Relaxed crystal structures

Ba3O (R-3), relaxed in r2SCAN:
{"group": "R-3", "cell": {"a": 7.293, "c": 21.196}, "sites": [["O", "6c", 0, 0, 0.1665], ["Ba", "18f", 0.3328, 0.303, 0.0945]]}

Ba3O (Cmme), relaxed in LDA:
{"group": "Cmme", "cell": {"a": 6.204, "b": 19.393, "c": 6.321}, "sites": [["Ba", "4g", 0, 0.25, 0.2509], ["Ba", "8m", 0, 0.0692, 0.7923], ["O", "4a", 0.25, 0, 0]]}

Sc4O (P2/m), relaxed in r2SCAN:
{"group": "P2/m", "cell": {"a": 5.288, "b": 3.259, "c": 5.58, "beta": 91}, "sites": [["Sc", "2m", 0.2628, 0, 0.3198], ["Sc", "2n", 0.2312, 0.5, 0.8341], ["O", "1a", 0, 0, 0]]}

CuMg5O6 (C2/m), relaxed in r2SCAN:
{"group": "C2/m", "cell": {"a": 5.244, "b": 8.795, "c": 5.247, "beta": 112.06}, "sites": [["Cu", "2a", 0, 0, 0], ["Mg", "2d", 0, 0.5, 0.5], ["Mg", "4g", 0, 0.3356, 0], ["Mg", "4h", 0, 0.1631, 0.5], ["O", "4i", 0.266, 0, 0.7349], ["O", "8j", 0.2433, 0.1667, 0.2465]]}
